Relaxed structures from a DFT study of gaseous BMe(OMe)2; name: dimethoxy(methyl)borane

They can include metastable forms and fragments. An ion may have rearranged or come apart. Learned potentials proposed many of the starting structures.

The neutral form of BMe(OMe)2 (1 B, 3 C, 9 H and 2 O atoms, singlet), relaxed in ωB97X-D3(BJ):
15
pbc="F F F"
B 0.361 -0.127 0.241
C 1.688 -0.611 -0.463
H 2.461 -0.874 0.272
H 2.097 0.17 -1.127
H 1.505 -1.493 -1.1
C -0.876 0.338 2.264
O 0.308 -0.093 1.604
H -0.692 0.284 3.347
H -1.732 -0.307 2.009
H -1.13 1.374 1.991
C -0.791 0.265 -1.862
O -0.762 0.266 -0.446
H -0.62 -0.746 -2.268
H -1.786 0.608 -2.181
H -0.031 0.945 -2.282

The cation of BMe(OMe)2 (1 B, 3 C, 9 H and 2 O atoms, charge +1, doublet), relaxed in ωB97X-D3(BJ):
15
pbc="F F F"
B -0.261 -0.023 0.258
C -1.795 -0.157 0.06
H -2.136 -1.198 -0.035
H -2.295 0.265 0.951
H -2.132 0.409 -0.822
C 0.404 2.175 -0.595
O 0.659 0.873 -0.017
H 0.662 2.931 0.157
H -0.649 2.273 -0.891
H 1.06 2.278 -1.469
C 1.327 -1.984 0.407
O 0.349 -1.19 0.974
H 1.03 -3.045 0.561
H 2.207 -1.882 1.092
H 1.571 -1.724 -0.631
